Relaxed crystal structures

LaRuP (I41md), relaxed in r2SCAN:
{"group": "I4_1md", "cell": {"a": 4.232, "c": 13.775}, "sites": [["La", "4a", 0, 0, 0], ["Ru", "4a", 0, 0, 0.4094], ["P", "4a", 0, 0, 0.5799]]}

LaIrGa (I41md), relaxed in r2SCAN:
{"group": "I4_1md", "cell": {"a": 4.174, "c": 15.513}, "sites": [["La", "4a", 0, 0, 0], ["Ir", "4a", 0, 0, 0.4277], ["Ga", "4a", 0, 0, 0.5894]]}

LaRuSi (I41md), relaxed in PBE:
{"group": "I4_1md", "cell": {"a": 4.344, "c": 13.827}, "sites": [["La", "4a", 0, 0, 0], ["Ru", "4a", 0, 0, 0.4097], ["Si", "4a", 0, 0, 0.581]]}

LaIrB (I41md), relaxed in PBE:
{"group": "I4_1md", "cell": {"a": 4.217, "c": 12.286}, "sites": [["La", "4a", 0, 0, 0], ["Ir", "4a", 0, 0, 0.4218], ["B", "4a", 0, 0, 0.59]]}

LaAuAl (I41md), relaxed in PBE:
{"group": "I4_1md", "cell": {"a": 4.412, "c": 15.547}, "sites": [["La", "4a", 0, 0, 0], ["Au", "4a", 0, 0, 0.415], ["Al", "4a", 0, 0, 0.5814]]}

LaAuAl (I41md), relaxed in r2SCAN:
{"group": "I4_1md", "cell": {"a": 4.411, "c": 15.439}, "sites": [["La", "4a", 0, 0, 0], ["Au", "4a", 0, 0, 0.4139], ["Al", "4a", 0, 0, 0.581]]}

LaAgAl (I41md), relaxed in PBE:
{"group": "I4_1md", "cell": {"a": 4.415, "c": 15.926}, "sites": [["La", "4a", 0, 0, 0], ["Ag", "4a", 0, 0, 0.4163], ["Al", "4a", 0, 0, 0.5814]]}

LaAgGa (I41md), relaxed in r2SCAN:
{"group": "I4_1md", "cell": {"a": 4.361, "c": 15.807}, "sites": [["La", "4a", 0, 0, 0], ["Ag", "4a", 0, 0, 0.4159], ["Ga", "4a", 0, 0, 0.5805]]}
